Relaxed structures: Pm-3n V3Sb(100) on Fm-3m TaN(100)

2 cells of V3Sb(100) on 5 of TaN(100), with [01-1] along [01-3]; the film is strained by +0.2% and +0.2% in the plane and +0.1% along its normal. The learned potential PET-MAD placed the film on the substrate, for up to three pairs of terminations. DFT then relaxed up to 6 Å on each side of the interface, with the rest of the substrate held and the rest of the film rigid, and the same atoms of each slab alone.

The interface (30 N, 10 Sb, 30 Ta and 30 V atoms), relaxed in r2SCAN+rVV10:
100
Lattice="3.1032 6.2063 0 -6.2063 3.1032 0 0 0 38.4" pbc="T T F"
N -3.381 3.003 7.145
N -0.277 3.003 7.145
N -3.381 6.106 7.145
N -0.277 6.106 7.145
N 2.826 6.106 7.145
Ta -1.831 1.448 7.506
Ta -4.934 4.551 7.506
Ta -1.831 4.551 7.506
Ta 1.272 4.551 7.506
Ta -1.831 7.654 7.506
Ta -3.341 3.025 9.431
Ta -0.238 3.025 9.431
Ta -3.341 6.128 9.431
Ta -0.238 6.128 9.431
Ta 2.865 6.128 9.431
N -1.789 1.476 9.682
N -4.892 4.58 9.682
N -1.789 4.58 9.682
N 1.314 4.58 9.682
N -1.789 7.683 9.682
N -3.404 3.011 11.686
N -0.301 3.011 11.686
N -3.404 6.114 11.686
N -0.301 6.114 11.686
N 2.802 6.114 11.686
Ta -1.844 1.462 11.897
Ta -4.947 4.565 11.897
Ta -1.844 4.565 11.897
Ta 1.259 4.565 11.897
Ta -1.844 7.668 11.897
Ta -0.07 3.002 13.896
Ta -3.288 3.142 13.896
Ta -3.313 6.011 13.914
Ta -0.029 6.133 13.874
Ta 2.824 6.14 13.896
N -1.588 4.597 14.04
N -1.733 1.614 14.14
N -1.736 7.649 14.075
N 1.42 4.506 14.231
N -4.907 4.507 14.266
N -3.223 2.927 16.144
Ta -1.934 4.568 16.133
N -0.321 6.077 16.14
N -3.289 6.247 16.128
N -0.215 3 16.167
N 3.002 6.133 16.167
Ta -1.757 1.273 16.285
Ta -1.69 7.758 16.265
Ta -4.774 4.57 16.425
Ta 1.333 4.636 16.41
N -1.715 4.583 18.228
N -1.757 1.551 18.329
N -1.738 7.619 18.327
Ta -0.097 3.048 18.381
Ta -3.368 3.17 18.397
Ta -0.103 6.018 18.413
Ta -3.384 6.061 18.352
Ta 2.861 6.104 18.417
N -4.893 4.567 18.822
N 1.39 4.552 18.816
V -1.729 1.868 20.242
V -1.802 7.298 20.235
V 1.086 4.122 20.858
V -4.624 5.025 20.89
Sb -1.766 4.581 21.3
Sb 2.886 6.128 21.4
V -3.685 2.729 21.58
V 0.151 6.431 21.566
V -1.036 2.235 22.585
V -2.488 6.923 22.588
Sb 1.343 3.027 23.668
V -5.215 3.423 23.811
V -2.932 4.189 23.8
V -0.587 4.971 23.789
V 1.697 5.733 23.826
Sb -0.208 7.681 23.897
V -0.958 2.266 25.002
V -2.562 6.894 25.004
V -3.691 2.643 26.241
V 0.964 4.195 26.241
Sb -1.75 4.582 26.241
V -4.466 4.971 26.241
Sb 2.905 6.134 26.241
V 0.189 6.523 26.241
V -0.981 2.255 27.472
V -2.532 6.909 27.472
Sb 1.347 3.028 28.597
Sb -0.204 7.683 28.597
V -5.255 3.414 28.748
V -2.908 4.197 28.733
V -0.601 4.966 28.748
V 1.747 5.748 28.733
V -0.982 2.255 29.978
V -2.534 6.91 29.978
V -3.702 2.595 30.929
V 0.953 4.147 30.929
V -4.507 5.01 30.933
V 0.147 6.561 30.933
Sb -1.774 4.576 31.324
Sb 2.881 6.128 31.324

The slab of Fm-3m TaN(100) alone (30 N and 30 Ta atoms), relaxed in r2SCAN+rVV10:
60
Lattice="3.1032 6.2063 0 -6.2063 3.1032 0 0 0 25.6" pbc="T T F"
N -3.381 3.003 7.03
N -0.277 3.003 7.03
N -3.381 6.106 7.03
N -0.277 6.106 7.03
N 2.826 6.106 7.03
Ta -1.831 1.448 7.391
Ta -4.934 4.551 7.391
Ta -1.831 4.551 7.391
Ta 1.272 4.551 7.391
Ta -1.831 7.654 7.391
Ta -3.341 3.025 9.316
Ta -0.238 3.025 9.316
Ta -3.341 6.128 9.316
Ta -0.238 6.128 9.316
Ta 2.865 6.128 9.316
N -1.789 1.476 9.568
N -4.892 4.58 9.568
N -1.789 4.58 9.568
N 1.314 4.58 9.568
N -1.789 7.683 9.568
N -3.404 3.011 11.571
N -0.301 3.011 11.571
N -3.404 6.114 11.571
N -0.301 6.114 11.571
N 2.802 6.114 11.571
Ta -1.844 1.462 11.782
Ta -4.947 4.565 11.782
Ta -1.844 4.565 11.782
Ta 1.259 4.565 11.782
Ta -1.844 7.668 11.782
Ta -0.023 0.141 13.755
Ta -3.126 3.245 13.755
Ta -0.025 3.245 13.755
Ta -3.125 6.348 13.755
Ta -0.024 6.346 13.756
N -1.59 1.682 14.104
N -4.693 4.788 14.105
N -1.59 4.787 14.105
N 1.513 4.786 14.105
N -1.588 7.89 14.106
N -0.099 0.077 16.042
N -3.202 3.183 16.042
N -0.098 3.181 16.044
N -3.2 6.285 16.042
N -0.097 6.286 16.042
Ta -1.655 1.626 16.304
Ta -4.76 4.728 16.305
Ta -1.654 4.727 16.305
Ta 1.447 4.726 16.305
Ta -1.655 7.831 16.304
Ta -0.088 0.089 18.238
Ta -3.192 3.195 18.238
Ta -0.086 3.194 18.239
Ta -3.19 6.296 18.238
Ta -0.087 6.298 18.238
N -1.637 1.643 18.644
N -4.741 4.745 18.646
N -1.636 4.745 18.645
N 1.466 4.744 18.646
N -1.637 7.848 18.646

The strained slab of Pm-3n V3Sb(100) alone (10 Sb and 30 V atoms), relaxed in r2SCAN+rVV10:
40
Lattice="3.1032 6.2063 0 -6.2063 3.1032 0 0 0 25.6" pbc="T T F"
V -1.927 1.942 7.227
V -1.599 7.223 7.228
Sb -1.762 4.582 8.103
Sb 2.892 6.135 8.103
V 1.006 4.038 8.425
V -4.53 5.128 8.425
V -3.72 2.697 8.547
V 0.195 6.469 8.546
V -0.944 2.269 9.454
V -2.58 6.896 9.454
V -5.272 3.411 10.749
V -2.906 4.2 10.749
V -0.618 4.966 10.749
V 1.747 5.754 10.749
Sb 1.34 3.031 10.871
Sb -0.211 7.686 10.86
V -1.001 2.25 12.012
V -2.525 6.914 12.013
V -3.701 2.644 13.233
V 0.954 4.195 13.233
Sb -1.76 4.583 13.232
V -4.476 4.971 13.232
Sb 2.895 6.134 13.232
V 0.179 6.523 13.232
V -0.99 2.255 14.464
V -2.542 6.91 14.464
Sb 1.338 3.028 15.588
Sb -0.214 7.683 15.588
V -5.265 3.414 15.739
V -2.917 4.197 15.724
V -0.61 4.966 15.739
V 1.737 5.748 15.724
V -0.992 2.255 16.969
V -2.543 6.91 16.969
V -3.711 2.596 17.92
V 0.943 4.147 17.92
V -4.517 5.01 17.924
V 0.138 6.561 17.924
Sb -1.783 4.577 18.315
Sb 2.871 6.128 18.315

The interface (30 N, 10 Sb, 30 Ta and 30 V atoms), relaxed in r2SCAN+rVV10:
100
Lattice="3.1032 6.2063 0 -6.2063 3.1032 0 0 0 38.4" pbc="T T F"
N -3.381 3.003 6.883
N -0.277 3.003 6.883
N -3.381 6.106 6.883
N -0.277 6.106 6.883
N 2.826 6.106 6.883
Ta -1.831 1.448 7.244
Ta -4.934 4.551 7.244
Ta -1.831 4.551 7.244
Ta 1.272 4.551 7.244
Ta -1.831 7.654 7.244
Ta -3.341 3.025 9.17
Ta -0.238 3.025 9.17
Ta -3.341 6.128 9.17
Ta -0.238 6.128 9.17
Ta 2.865 6.128 9.17
N -1.789 1.476 9.421
N -4.892 4.58 9.421
N -1.789 4.58 9.421
N 1.314 4.58 9.421
N -1.789 7.683 9.421
N -3.404 3.011 11.424
N -0.301 3.011 11.424
N -3.404 6.114 11.424
N -0.301 6.114 11.424
N 2.802 6.114 11.424
Ta -1.844 1.462 11.636
Ta -4.947 4.565 11.636
Ta -1.844 4.565 11.636
Ta 1.259 4.565 11.636
Ta -1.844 7.668 11.636
Ta -6.152 3.09 13.627
Ta -3.041 3.067 13.614
Ta 0.05 3.084 13.607
Ta 0.075 6.203 13.629
Ta -3.051 6.256 13.616
N -1.534 4.667 13.847
N -4.598 4.648 13.909
N -1.514 1.539 14.019
N 1.573 4.628 13.987
N -1.503 7.739 13.985
N 3.073 6.157 15.844
N -0.072 3.054 15.863
N -3.102 6.171 15.94
N -0.044 6.173 15.872
N -3.121 3.07 15.957
Ta -1.493 4.608 16.047
Ta -4.779 4.676 16.081
Ta -1.652 1.399 16.192
Ta 1.507 4.644 16.228
Ta -1.597 7.75 16.199
N -1.593 4.692 18.032
Ta 0.08 3.002 18.133
Ta -6.105 3.17 18.051
Ta -3.145 3.129 18.213
N -4.488 4.635 18.246
Ta -3.176 6.322 18.299
N -1.474 7.697 18.313
N -1.636 1.527 18.403
Ta 0.673 5.763 19.156
N 1.359 3.79 19.491
V -1.357 7.78 20.256
V -2 2.255 20.458
Sb -1.76 5.096 20.799
Sb -0.017 0.477 20.887
V 0.2 3.295 20.991
V -3.651 7.102 20.965
V 0.619 5.948 21.883
V -4.027 4.531 22.032
Sb -3.274 2.08 23.051
V -0.561 1.737 23.228
V -2.111 6.369 23.213
Sb 1.375 3.675 23.32
V -1.338 4 23.251
V -2.868 8.645 23.275
V -4.038 4.394 24.4
V 0.598 6.016 24.418
Sb -0.169 0.55 25.658
V -2.106 2.49 25.658
V 0.22 3.266 25.658
Sb -1.72 5.205 25.658
V -3.658 7.145 25.658
V -1.331 7.921 25.658
V -4.048 4.43 26.857
V 0.607 5.982 26.857
Sb -3.271 2.103 28.045
Sb 1.384 3.655 28.045
V -0.556 1.71 28.118
V -1.334 4.047 28.118
V -2.107 6.365 28.118
V -2.886 8.702 28.118
V -4.048 4.432 29.38
V 0.607 5.984 29.38
V -2.226 2.452 30.493
V 0.335 3.307 30.491
V -3.777 7.107 30.493
V -1.216 7.961 30.491
Sb -0.168 0.552 30.653
Sb -1.72 5.207 30.653
V -4.052 4.443 31.575
V 0.602 5.994 31.575

The strained slab of Pm-3n V3Sb(100) alone (10 Sb and 30 V atoms), relaxed in r2SCAN+rVV10:
40
Lattice="3.1032 6.2063 0 -6.2063 3.1032 0 0 0 25.6" pbc="T T F"
Sb -0.426 0.475 7.252
Sb -1.978 5.13 7.252
V -2.24 2.457 7.748
V -3.79 7.112 7.748
V -0.167 3.148 7.752
V -1.717 7.803 7.752
V -4.305 4.354 8.668
V 0.349 5.906 8.668
V -0.815 1.647 9.881
V -1.585 3.959 9.881
V -2.366 6.302 9.881
V -3.137 8.614 9.881
Sb -3.527 2.027 10.012
Sb 1.128 3.579 10.011
V -4.305 4.354 11.139
V 0.35 5.905 11.139
Sb -0.426 0.475 12.385
V -2.364 2.415 12.385
V -0.037 3.191 12.385
Sb -1.978 5.13 12.385
V -3.915 7.07 12.385
V -1.589 7.846 12.385
V -4.305 4.355 13.583
V 0.349 5.907 13.583
V -0.813 1.635 14.845
Sb -3.529 2.027 14.772
Sb 1.126 3.579 14.772
V -1.592 3.972 14.845
V -2.365 6.29 14.845
V -3.143 8.627 14.845
V -4.306 4.357 16.106
V 0.349 5.908 16.106
V -2.483 2.377 17.219
V 0.078 3.231 17.218
V -4.035 7.031 17.219
V -1.474 7.886 17.218
Sb -0.426 0.476 17.379
Sb -1.977 5.131 17.379
V -4.31 4.367 18.302
V 0.345 5.919 18.302
